Relaxed structures: ZrSi on AlSb(001)

The contact is strained to fit the semiconductor's face, in one or more orientations, and the learned potential PET-MAD chose the terminations. DFT then relaxed each cell, with the semiconductor's middle held.

A periodic cell with two interfaces (Al41Sb46Si32Zr41), relaxed in r2SCAN:
160
Lattice="4.3701 8.7402 0 -8.7402 4.3701 0 4.4713 -1.6264 40.9087" pbc="T T T"
Al -2.185 2.185 0.772
Al -6.555 6.555 0.772
Al -2.185 6.555 0.772
Al 2.185 6.555 0.772
Al -2.185 10.925 0.772
Sb -6.555 4.37 2.318
Sb -2.185 4.37 2.318
Sb 2.185 4.37 2.318
Sb -2.185 8.74 2.318
Sb 2.185 8.74 2.318
Al -4.37 4.37 3.863
Al 0 4.37 3.863
Al -4.37 8.74 3.863
Al 0 8.74 3.863
Al 4.37 8.74 3.863
Sb 0 2.185 5.408
Sb -4.37 6.555 5.408
Sb 0 6.555 5.408
Sb -4.37 10.925 5.408
Sb 0 10.925 5.408
Al -2.176 2.131 6.927
Al -2.198 6.633 6.934
Al -2.192 10.869 6.934
Al 2.191 6.518 6.994
Al -6.557 6.599 6.952
Sb -6.634 4.335 8.393
Sb -2.227 4.393 8.358
Sb 2.512 4.345 8.533
Sb 2.265 8.73 8.567
Sb -2.116 8.765 8.578
Al 0.086 4.421 9.585
Al -4.43 4.13 9.806
Al 4.444 8.705 10.128
Al 0.109 8.775 10.138
Al -2.455 9.185 11.221
Sb -0.262 2.448 11.345
Sb -4.849 6.133 11.463
Sb 0.424 6.389 11.523
Zr 2.23 4.189 11.588
Sb 4.231 6.474 11.664
Sb -0.221 11.068 11.816
Al -2.268 6.104 12.305
Zr -2.078 1.478 13.338
Zr 1.635 1.593 13.312
Zr -0.621 8.391 13.277
Zr -4.047 8.218 13.351
Zr -4.099 4.464 13.977
Zr -0.53 4.557 13.962
Zr 2.384 6.666 13.956
Zr -2.597 11.155 14.006
Si 2.127 3.939 14.53
Si 4.135 8.758 14.681
Si -2.41 6.595 14.751
Si -0.062 10.496 14.871
Si -2.335 3.016 15.472
Si -6.492 4.625 15.491
Si 4.183 5.275 15.502
Si 0 6.85 15.454
Zr 0.295 2.317 16.214
Zr -4.872 6.803 16.221
Zr -1.932 8.897 16.273
Zr 1.725 8.957 16.255
Zr -1.866 5.225 17.019
Zr 1.722 5.334 16.977
Zr -4.804 3.176 17.096
Zr 4.703 7.453 17.054
Si 1.985 0.845 17.822
Si -2.193 2.436 17.835
Si 4.334 4.646 17.819
Si -0.214 7.373 17.809
Si -0.086 3.765 18.507
Si -4.265 5.428 18.526
Si 2.28 7.567 18.526
Si -2.277 10.34 18.544
Zr -0.424 0.968 19.309
Zr 2.513 3.081 19.299
Zr -2.613 7.535 19.309
Zr 0.333 9.613 19.311
Zr -6.169 3.817 20.1
Zr -2.569 3.908 20.096
Zr 0.358 5.992 20.072
Zr 3.985 6.091 20.099
Si 0.02 3.198 20.863
Si -4.526 5.943 20.869
Si 2.028 8.117 20.871
Si -2.14 9.752 20.883
Si 2.133 4.538 21.576
Si -2.021 6.151 21.588
Si 4.533 8.335 21.574
Si -0.015 11.072 21.577
Zr 1.813 1.754 22.336
Zr 4.757 3.804 22.337
Zr -1.782 1.618 22.369
Zr -0.367 8.275 22.385
Zr -3.931 4.561 23.148
Zr -0.329 4.647 23.16
Zr 2.633 6.748 23.163
Zr 6.261 6.85 23.166
Si 2.288 3.929 23.936
Si 4.312 8.887 23.914
Si 0.134 10.48 23.936
Si -2.282 6.706 23.953
Si 4.417 5.218 24.569
Si 0.239 6.891 24.64
Si 2.354 0.482 24.665
Si -2.19 3.01 24.701
Zr 0.399 2.396 25.414
Zr 4.106 2.544 25.432
Zr -1.707 8.914 25.442
Zr 1.89 9.009 25.475
Zr 5.009 7.438 26.034
Zr -4.757 3.282 26.056
Zr -1.733 5.223 26.114
Zr 2.067 5.422 26.116
Sb 0.055 7.202 27.299
Sb 4.635 4.822 27.571
Sb -0.381 0.658 27.767
Sb 0.253 3.911 27.939
Sb -4.089 5.434 27.922
Sb -0.072 10.059 28.056
Al 2.312 -0.451 28.389
Al 2.442 4.732 29.361
Al -1.939 4.859 29.362
Al -2.219 9.238 29.531
Al 2.098 9.377 29.551
Sb 2.343 2.442 30.711
Sb 2.24 7.03 30.811
Sb -2.004 7.019 30.942
Sb 6.572 7.17 30.861
Sb -2.098 2.8 31.035
Al 4.416 2.72 32.359
Al -4.345 2.785 32.446
Al 0.251 2.763 32.369
Al 4.403 7.149 32.411
Al 0.147 7.099 32.478
Sb 4.473 4.924 33.923
Sb 0.097 0.589 33.953
Sb 4.461 0.588 33.981
Sb 0.113 4.907 33.977
Sb 0.102 9.316 33.963
Al 2.286 0.559 35.501
Al -2.084 4.929 35.501
Al 2.286 4.929 35.501
Al 6.656 4.929 35.501
Al 2.286 9.299 35.501
Sb -2.084 2.744 37.046
Sb 2.286 2.744 37.046
Sb -2.084 7.114 37.046
Sb 2.286 7.114 37.046
Sb 6.656 7.114 37.046
Al -4.269 2.744 38.591
Al 0.101 2.744 38.591
Al 4.471 2.744 38.591
Al 0.101 7.114 38.591
Al 4.471 7.114 38.591
Sb 0.101 0.559 40.136
Sb 4.471 0.559 40.136
Sb 0.101 4.929 40.136
Sb 4.471 4.929 40.136
Sb 0.101 9.299 40.136

A periodic cell with two interfaces (Al49Sb56Si48Zr61), relaxed in r2SCAN:
214
Lattice="4.3701 4.3701 0 -13.1104 13.1104 0 -4.0329 4.3431 43.3521" pbc="T T T"
Al -2.185 6.555 0.772
Al 2.185 6.555 0.772
Al -6.555 10.925 0.772
Al -2.185 10.925 0.772
Al -10.925 15.295 0.772
Al -6.555 15.295 0.772
Sb -2.185 4.37 2.318
Sb 2.185 4.37 2.318
Sb -6.555 8.74 2.318
Sb -2.185 8.74 2.318
Sb -10.925 13.11 2.318
Sb -6.555 13.11 2.318
Al 0 4.37 3.863
Al -4.37 8.74 3.863
Al 0 8.74 3.863
Al -8.74 13.11 3.863
Al -4.37 13.11 3.863
Al -8.74 17.48 3.863
Sb 0 2.185 5.408
Sb -4.37 6.555 5.408
Sb 0 6.555 5.408
Sb -8.74 10.925 5.408
Sb -4.37 10.925 5.408
Sb -8.74 15.295 5.408
Al -2.215 2.27 6.939
Al -6.525 10.845 6.94
Al -6.545 15.198 6.868
Al -10.935 15.405 6.863
Al -2.196 6.579 7.04
Al -2.176 10.902 7.041
Sb -10.925 13.12 8.149
Sb 2.076 4.448 8.449
Sb -6.45 13.039 8.451
Sb -2.318 4.354 8.623
Sb -6.429 8.76 8.625
Sb -2.193 8.74 8.696
Al -8.799 13.176 9.693
Al -8.684 17.432 9.689
Al -0.094 4.212 10.082
Al -8.651 8.902 10.083
Al -0.063 8.645 10.391
Al -4.322 8.854 10.398
Sb -8.733 15.306 11.19
Sb -9.474 11.193 11.368
Sb -12.392 15.043 11.371
Sb -4.388 6.548 12.005
Sb -0.691 5.842 12.148
Sb -3.703 11.647 12.148
Sb 2.574 5.08 12.236
Sb -6.976 12.422 12.24
Zr -0.337 8.367 13.406
Zr -4.014 9.098 13.388
Zr -1.025 3.263 13.497
Zr -7.691 9.851 13.496
Zr -6.956 15.007 13.517
Zr -10.495 15.598 13.491
Zr -2.583 6.18 14.424
Zr -6.205 6.919 14.413
Zr -9.109 12.701 14.494
Zr -12.773 13.473 14.506
Zr 1.032 5.466 14.603
Zr -5.456 11.98 14.597
Si -2.159 8.811 15.339
Si -2.884 3.707 15.391
Si -5.788 9.508 15.385
Si -12.321 16.07 15.448
Si -9.455 10.246 15.458
Si -8.708 15.361 15.474
Si -1.262 1.931 16.043
Si -0.576 7.053 16.013
Si -4.182 7.753 15.985
Si -7.809 8.493 16.044
Si -10.739 14.286 16.027
Si -7.124 13.579 16.056
Zr -0.876 4.546 16.99
Zr -4.521 5.278 16.96
Zr -3.781 10.366 16.969
Zr -7.421 11.092 17.006
Zr -11.066 11.83 17.026
Zr -10.335 16.926 17.016
Zr 1.302 6.731 18.042
Zr -2.339 7.455 18.027
Zr -5.962 8.182 18.036
Zr -5.251 13.286 18.062
Zr -8.902 14.02 18.074
Zr -12.522 14.741 18.06
Si -2.73 4.838 18.998
Si -1.998 9.931 18.991
Si -5.642 10.66 19.008
Si -9.291 11.398 19.03
Si -8.561 16.498 19.037
Si -12.198 17.223 19.021
Si -0.699 5.885 19.607
Si -4.341 6.606 19.598
Si -3.614 11.711 19.599
Si -7.265 12.445 19.621
Si -10.904 13.174 19.641
Si -10.169 18.275 19.625
Zr -1.093 3.266 20.593
Zr -0.364 8.359 20.564
Zr -4.014 9.089 20.555
Zr -7.667 9.823 20.573
Zr -6.937 14.922 20.601
Zr -10.569 15.649 20.607
Zr 1.095 5.445 21.637
Zr -2.553 6.173 21.613
Zr -6.204 6.904 21.606
Zr -5.479 12.014 21.621
Zr -9.119 12.744 21.647
Zr -12.756 13.464 21.656
Si -2.88 3.698 22.595
Si -2.16 8.793 22.561
Si -5.811 9.528 22.56
Si -9.453 10.27 22.602
Si -8.721 15.359 22.63
Si -12.346 16.08 22.627
Si -0.535 7.016 23.181
Si -4.194 7.756 23.159
Si -7.839 8.488 23.168
Si -7.11 13.59 23.213
Si -10.747 14.309 23.243
Si -14.373 15.026 23.225
Zr -4.532 5.275 24.115
Zr -3.806 10.374 24.101
Zr -0.863 4.542 24.172
Zr -7.431 11.1 24.151
Zr -11.083 11.835 24.204
Zr -10.341 16.926 24.223
Zr 1.326 6.715 25.219
Zr -2.333 7.442 25.153
Zr -5.988 8.185 25.161
Zr -5.237 13.293 25.199
Zr -8.887 14.025 25.263
Zr -12.53 14.738 25.281
Si -2.735 4.841 26.138
Si -2.073 9.928 26.127
Si -5.622 10.642 26.161
Si -9.277 11.407 26.198
Si -12.196 17.224 26.24
Si -8.547 16.505 26.272
Si -4.373 6.616 26.673
Si -3.623 11.726 26.713
Si -0.684 5.862 26.769
Si -7.222 12.438 26.765
Si -10.886 13.188 26.888
Si -10.173 18.281 26.91
Zr -0.447 8.377 27.553
Zr -7.617 9.796 27.664
Zr -6.881 14.905 27.792
Zr -10.582 15.659 27.801
Zr -14.258 16.423 27.783
Zr -4.027 9.062 27.854
Zr -2.584 6.236 28.604
Zr -6.211 6.912 28.612
Zr -5.426 12.004 28.696
Zr -8.987 12.734 28.729
Zr -12.073 18.617 28.835
Zr -12.753 13.482 28.852
Sb -3.176 3.763 30.017
Sb -9.143 10.174 30.132
Sb -12.393 16.059 30.221
Al -6.282 9.422 30.291
Sb -8.807 15.248 30.267
Zr -1.575 8.579 30.457
Sb -4.255 7.329 30.71
Sb -3.784 10.715 30.682
Al -10.858 12.272 30.79
Al -7.001 13.101 30.852
Al -1.079 5.492 31.005
Al -10.394 19.088 31.237
Al -10.67 15.311 32.203
Al -6.201 6.602 32.537
Sb -6.332 9.242 33.2
Sb -14.771 17.094 33.167
Sb -1.724 8.429 33.369
Sb -6.342 12.557 33.367
Sb -10.656 12.948 33.379
Sb -10.522 17.556 33.483
Al -3.845 4.333 34.784
Al -8.504 8.784 34.768
Al -4.047 8.788 34.764
Al -8.419 13.039 34.883
Al -12.768 17.451 34.882
Al -12.755 13.079 34.983
Sb -4.032 6.558 36.33
Sb -8.443 10.88 36.437
Sb -4.016 10.953 36.356
Sb -8.409 15.227 36.426
Sb -12.76 19.662 36.4
Sb -12.755 15.292 36.45
Al -6.218 6.528 37.944
Al -1.848 6.528 37.944
Al -10.588 10.898 37.944
Al -6.218 10.898 37.944
Al -14.958 15.268 37.944
Al -10.588 15.268 37.944
Sb -6.218 8.713 39.489
Sb -1.848 8.713 39.489
Sb -10.588 13.083 39.489
Sb -6.218 13.083 39.489
Sb -14.958 17.453 39.489
Sb -10.588 17.453 39.489
Al -4.033 4.343 41.035
Al -8.403 8.713 41.035
Al -4.033 8.713 41.035
Al -12.773 13.083 41.035
Al -8.403 13.083 41.035
Al -12.773 17.453 41.035
Sb -4.033 6.528 42.58
Sb -8.403 10.898 42.58
Sb -4.033 10.898 42.58
Sb -12.773 15.268 42.58
Sb -8.403 15.268 42.58
Sb -12.773 19.638 42.58

A periodic cell with two interfaces (Al49Sb55Si48Zr61), relaxed in r2SCAN:
213
Lattice="8.7402 0 0 0 13.1104 0 -1.5 0.2962 43.2038" pbc="T T T"
Al 2.185 2.185 0.772
Al 6.555 2.185 0.772
Al 2.185 6.555 0.772
Al 6.555 6.555 0.772
Al 2.185 10.925 0.772
Al 6.555 10.925 0.772
Sb 2.185 4.37 2.318
Sb 6.555 4.37 2.318
Sb 2.185 8.74 2.318
Sb 6.555 8.74 2.318
Sb 2.185 13.11 2.318
Sb 6.555 13.11 2.318
Al 0 4.37 3.863
Al 4.37 4.37 3.863
Al 0 8.74 3.863
Al 4.37 8.74 3.863
Al 0 13.11 3.863
Al 4.37 13.11 3.863
Sb 0 2.185 5.408
Sb 4.37 2.185 5.408
Sb 0 6.555 5.408
Sb 4.37 6.555 5.408
Sb 0 10.925 5.408
Sb 4.37 10.925 5.408
Al 2.215 10.871 6.888
Al 6.532 10.989 6.895
Al 2.18 2.138 6.967
Al 6.579 2.346 7.017
Al 2.163 6.484 7.002
Al 6.565 6.503 6.987
Sb 6.433 8.821 8.411
Sb 2.378 13.005 8.449
Sb 6.745 13.133 8.444
Sb 2.042 8.751 8.474
Sb 1.983 4.268 8.551
Sb 6.253 4.46 8.652
Al -0.145 9.636 9.79
Al 0.177 12.254 9.805
Al 4.234 8.773 9.977
Al 4.606 13.057 10.025
Al -0.262 4.341 10.152
Sb 4.864 2.366 11.193
Al 2.496 4.118 11.177
Sb 4.223 6.361 11.185
Sb 1.22 6.711 11.726
Sb 7.714 2.102 11.768
Sb 4.517 10.885 11.83
Sb 7.462 8.6 11.993
Sb 1.517 13.132 11.99
Zr 0.111 10.88 13.14
Zr 5.885 13.15 13.143
Zr 0.215 4.327 13.176
Zr 3.09 8.651 13.152
Zr 2.931 2.134 13.262
Zr 6.068 6.457 13.287
Zr 5.987 3.211 14.123
Zr 3.055 5.438 14.057
Zr 5.992 9.768 14.224
Zr 3.044 11.951 14.216
Zr 0.109 1.063 14.328
Zr 0.2 7.588 14.338
Si 4.406 0.98 15.148
Si 4.46 7.524 15.135
Si 1.542 9.742 15.092
Si 7.332 11.931 15.078
Si 1.514 3.196 15.214
Si 7.41 5.308 15.187
Si 3.817 3.308 15.705
Si 3.808 9.829 15.739
Si 6.673 1.121 15.752
Si 0.948 5.468 15.781
Si 6.73 7.632 15.79
Si 0.873 12.018 15.759
Zr 2.281 1.049 16.742
Zr 5.204 5.409 16.723
Zr 2.303 7.614 16.729
Zr 8.111 9.801 16.714
Zr 5.192 11.967 16.712
Zr 8.1 3.217 16.759
Zr 5.189 2.146 17.782
Zr 2.304 4.317 17.793
Zr -0.616 6.504 17.8
Zr 5.203 8.697 17.778
Zr 2.288 10.877 17.768
Zr 8.096 13.072 17.773
Si 0.898 8.751 18.747
Si 6.72 10.937 18.746
Si 0.896 2.193 18.766
Si 6.72 4.38 18.762
Si 3.813 6.563 18.752
Si 3.808 13.114 18.752
Si 7.356 2.071 19.364
Si 4.454 4.262 19.367
Si 1.544 6.444 19.363
Si 7.365 8.63 19.353
Si 4.447 10.814 19.355
Si 1.528 12.996 19.351
Zr 3.061 2.131 20.336
Zr 0.147 4.317 20.334
Zr 5.973 6.509 20.337
Zr 3.059 8.687 20.338
Zr 0.145 10.87 20.335
Zr 5.969 13.054 20.334
Zr 0.144 1.039 21.38
Zr 5.972 3.223 21.381
Zr 3.058 5.409 21.382
Zr 0.146 7.597 21.376
Zr 5.975 9.78 21.375
Zr 3.055 11.961 21.378
Si 7.365 5.357 22.349
Si 4.448 0.976 22.358
Si 1.534 3.169 22.353
Si 4.45 7.535 22.361
Si 1.536 9.721 22.352
Si 7.366 11.905 22.35
Si 6.722 1.096 22.959
Si 3.808 3.291 22.958
Si 0.892 5.472 22.963
Si 6.726 7.662 22.96
Si 3.814 9.834 22.957
Si 0.894 12.02 22.966
Zr 2.28 1.046 23.914
Zr -0.638 3.233 23.921
Zr 5.214 5.407 23.932
Zr 2.282 7.607 23.929
Zr -0.625 9.791 23.945
Zr 5.213 11.958 23.924
Zr 5.208 2.154 24.974
Zr 2.278 4.318 24.974
Zr -0.637 6.519 24.987
Zr 5.218 8.7 24.996
Zr 2.298 10.86 24.977
Zr -0.641 13.063 24.993
Si 0.845 2.202 25.934
Si 3.79 6.553 25.907
Si 3.818 13.093 25.909
Si 6.765 4.377 25.988
Si 0.882 8.754 25.967
Si 6.743 10.935 25.994
Si 1.544 12.982 26.535
Si 7.324 2.081 26.611
Si 4.472 4.29 26.562
Si 1.507 6.445 26.553
Si 7.369 8.638 26.635
Si 4.462 10.814 26.577
Zr 3.067 2.141 27.293
Zr 5.966 6.513 27.434
Zr 3.077 8.665 27.42
Zr 5.948 13.084 27.521
Zr 0.172 10.852 27.603
Zr 0.182 4.269 27.692
Zr 0.168 1.028 28.46
Zr 3.021 5.468 28.491
Zr 3.099 11.986 28.522
Zr 5.955 3.271 28.616
Zr 0.207 7.582 28.599
Zr 5.961 9.844 28.582
Al 2.154 3.054 29.73
Sb 4.174 1.203 29.804
Sb 4.571 7.646 29.778
Sb 7.239 5.683 29.928
Sb 1.883 9.794 29.871
Sb 7.337 12.071 29.931
Al 1.124 5.318 30.555
Al -0.734 9.357 30.646
Al 1.233 12.599 30.604
Sb -0.434 2.667 30.732
Al 4.645 4.906 30.656
Al 4.718 11.325 31.065
Al 5.66 2.48 31.717
Zr 2.397 7.672 31.696
Sb 4.748 9.107 32.978
Sb 5.24 13.257 33.048
Sb 5.072 4.679 33.24
Sb 0.871 5.629 33.241
Sb 0.822 12.537 33.248
Sb 0.447 9.568 33.275
Al 7.378 4.817 34.591
Al 3.027 13.309 34.631
Al 2.871 4.668 34.73
Al 6.924 9.091 34.692
Al 7.343 13.307 34.663
Al 2.801 9.069 34.784
Sb 7.309 2.517 36.111
Sb 2.852 2.419 36.191
Sb 7.214 6.909 36.239
Sb 2.876 6.849 36.295
Sb 2.888 11.238 36.309
Sb 7.201 11.217 36.298
Al 0.685 2.481 37.796
Al 5.055 2.481 37.796
Al 0.685 6.851 37.796
Al 5.055 6.851 37.796
Al 0.685 11.221 37.796
Al 5.055 11.221 37.796
Sb 0.685 0.296 39.341
Sb 5.055 0.296 39.341
Sb 0.685 4.666 39.341
Sb 5.055 4.666 39.341
Sb 0.685 9.036 39.341
Sb 5.055 9.036 39.341
Al 2.87 0.296 40.886
Al 7.24 0.296 40.886
Al 2.87 4.666 40.886
Al 7.24 4.666 40.886
Al 2.87 9.036 40.886
Al 7.24 9.036 40.886
Sb 2.87 2.481 42.431
Sb 7.24 2.481 42.431
Sb 2.87 6.851 42.431
Sb 7.24 6.851 42.431
Sb 2.87 11.221 42.431
Sb 7.24 11.221 42.431

A periodic cell with two interfaces (Al52Sb48Si48Zr50), relaxed in r2SCAN:
198
Lattice="8.7402 0 0 0 13.1104 0 1.5636 3.3996 40.5525" pbc="T T T"
Al 2.185 2.185 0.772
Al 6.555 2.185 0.772
Al 2.185 6.555 0.772
Al 6.555 6.555 0.772
Al 2.185 10.925 0.772
Al 6.555 10.925 0.772
Sb 2.185 4.37 2.318
Sb 6.555 4.37 2.318
Sb 2.185 8.74 2.318
Sb 6.555 8.74 2.318
Sb 2.185 13.11 2.318
Sb 6.555 13.11 2.318
Al 4.37 4.37 3.863
Al 8.74 4.37 3.863
Al 4.37 8.74 3.863
Al 8.74 8.74 3.863
Al 4.37 13.11 3.863
Al 8.74 13.11 3.863
Sb 4.37 2.185 5.408
Sb 8.74 2.185 5.408
Sb 4.37 6.555 5.408
Sb 8.74 6.555 5.408
Sb 4.37 10.925 5.408
Sb 8.74 10.925 5.408
Al 2.203 2.182 6.945
Al 6.546 2.201 6.944
Al 6.536 6.474 6.941
Al 6.559 10.923 6.929
Al 2.181 6.545 6.959
Al 2.185 10.982 6.979
Sb 6.493 8.701 8.428
Sb 6.703 13.103 8.439
Sb 6.187 4.341 8.498
Sb 2.027 4.355 8.486
Sb 2.079 8.759 8.51
Sb 2.408 13.154 8.556
Al 8.442 4.271 9.848
Al 4.311 8.885 9.966
Al 8.901 13.211 9.975
Al 8.581 8.847 10.065
Al 4.656 13.081 10.141
Al 3.991 4.25 10.319
Sb 8.361 2.212 11.541
Sb 8.342 6.463 11.474
Sb 4.287 6.7 11.513
Sb 0.548 11.036 11.512
Sb 5.201 10.824 11.563
Sb 4.651 2.042 11.849
Al 2.079 2.851 12.2
Al 2.082 5.429 12.347
Zr 1.702 8.404 12.536
Al 7.426 12.343 13.231
Al 6.401 7.263 13.288
Al 3.352 11.67 13.25
Zr 6.696 2.182 14.225
Si 8.375 8.481 14.344
Zr 3.069 1.226 14.438
Si 2.446 4.011 14.415
Si 6.07 4.953 14.357
Si 5.355 12.761 14.437
Si 9.038 13.875 14.422
Zr 8.902 5.726 14.486
Zr 3.789 6.685 14.512
Si 3.157 9.453 14.481
Zr 5.982 9.978 14.486
Zr 0.902 11.04 14.516
Si 7.334 4.25 16.227
Zr 0.81 2.752 16.299
Zr 4.464 3.84 16.305
Si 2.151 5.506 16.326
Zr 6.681 7.111 16.265
Si 4.445 8.654 16.339
Si 7.97 9.842 16.328
Zr 3.728 11.494 16.344
Si 1.496 13.03 16.325
Si 5.088 14.271 16.26
Zr 1.549 8.197 16.353
Zr 7.371 12.542 16.361
Zr 6.708 2.315 18.162
Si 2.455 3.934 18.173
Si 6.039 5.139 18.16
Zr 8.895 5.59 18.173
Zr 3.804 6.672 18.194
Si 8.283 8.301 18.195
Si 3.106 9.507 18.201
Zr 5.989 9.974 18.203
Zr 0.874 11.045 18.198
Si 5.366 12.697 18.19
Si 8.932 13.894 18.19
Zr 3.076 14.344 18.172
Si 7.323 4.29 20.043
Si 5.071 14.245 20.05
Zr 0.81 2.753 20.05
Zr 4.45 3.843 20.052
Si 2.145 5.493 20.062
Zr 6.632 7.114 20.05
Zr 1.539 8.195 20.069
Si 4.415 8.653 20.065
Si 7.975 9.861 20.074
Zr 3.723 11.493 20.061
Zr 7.366 12.571 20.056
Si 1.502 13.036 20.051
Zr 6.716 2.324 21.925
Si 2.453 3.937 21.927
Si 6.014 5.153 21.928
Zr 8.895 5.597 21.927
Zr 3.792 6.68 21.943
Si 8.281 8.301 21.934
Si 3.103 9.507 21.934
Zr 5.976 9.972 21.929
Zr 0.883 11.051 21.923
Si 5.368 12.68 21.918
Si 8.934 13.889 21.92
Zr 3.069 14.346 21.918
Zr 9.551 2.754 23.802
Zr 4.437 3.836 23.805
Si 7.325 4.307 23.795
Si 2.144 5.493 23.825
Zr 6.635 7.126 23.811
Zr 1.532 8.203 23.823
Si 4.405 8.65 23.81
Si 7.973 9.856 23.797
Zr 3.722 11.485 23.795
Zr 7.368 12.576 23.787
Si 1.507 13.03 23.796
Si 5.061 14.235 23.788
Zr 6.736 2.31 25.618
Zr 9.615 11.04 25.645
Si 5.377 12.662 25.647
Si 2.454 3.913 25.699
Si 5.986 5.152 25.675
Zr 8.881 5.59 25.711
Zr 3.773 6.703 25.75
Si 8.295 8.301 25.707
Si 3.101 9.512 25.696
Zr 5.97 9.978 25.661
Si 8.942 13.874 25.657
Zr 3.077 14.333 25.689
Zr 9.523 2.722 27.498
Zr 3.72 11.509 27.518
Zr 7.4 12.554 27.488
Zr 4.442 3.766 27.579
Si 7.153 4.322 27.558
Zr 6.633 7.163 27.551
Zr 1.564 8.21 27.583
Si 4.388 8.744 27.616
Si 7.937 9.767 27.563
Si 1.414 13.097 27.596
Si 5.126 14.106 27.553
Si 2.138 5.363 27.654
Al 7.005 15.151 28.699
Al 4.134 6.384 28.825
Al 1.126 10.827 28.794
Al 8.77 5.694 28.906
Al 3.071 14.506 28.946
Zr 5.914 10.027 29.468
Sb 7.784 7.868 30.438
Sb 3.723 12.186 30.421
Sb 7.968 12.24 30.397
Sb 8.48 3.507 30.505
Sb 3.985 3.601 30.505
Sb 3.671 8.154 30.7
Al 6.149 3.355 31.988
Al 1.353 7.865 31.994
Al 1.501 12.137 31.951
Al 1.846 3.417 32.115
Al 5.868 12.091 32.082
Al 5.797 7.607 32.203
Sb 1.555 5.65 33.568
Sb 5.925 9.894 33.623
Sb 1.511 10.004 33.583
Sb 1.586 14.302 33.579
Sb 5.97 14.302 33.58
Sb 5.945 5.436 33.67
Al 3.749 5.585 35.145
Al 8.119 5.585 35.145
Al 3.749 9.955 35.145
Al 8.119 9.955 35.145
Al 3.749 14.325 35.145
Al 8.119 14.325 35.145
Sb 3.749 3.4 36.69
Sb 8.119 3.4 36.69
Sb 3.749 7.77 36.69
Sb 8.119 7.77 36.69
Sb 3.749 12.14 36.69
Sb 8.119 12.14 36.69
Al 1.564 3.4 38.235
Al 5.934 3.4 38.235
Al 1.564 7.77 38.235
Al 5.934 7.77 38.235
Al 1.564 12.14 38.235
Al 5.934 12.14 38.235
Sb 1.564 5.585 39.78
Sb 5.934 5.585 39.78
Sb 1.564 9.955 39.78
Sb 5.934 9.955 39.78
Sb 1.564 14.325 39.78
Sb 5.934 14.325 39.78
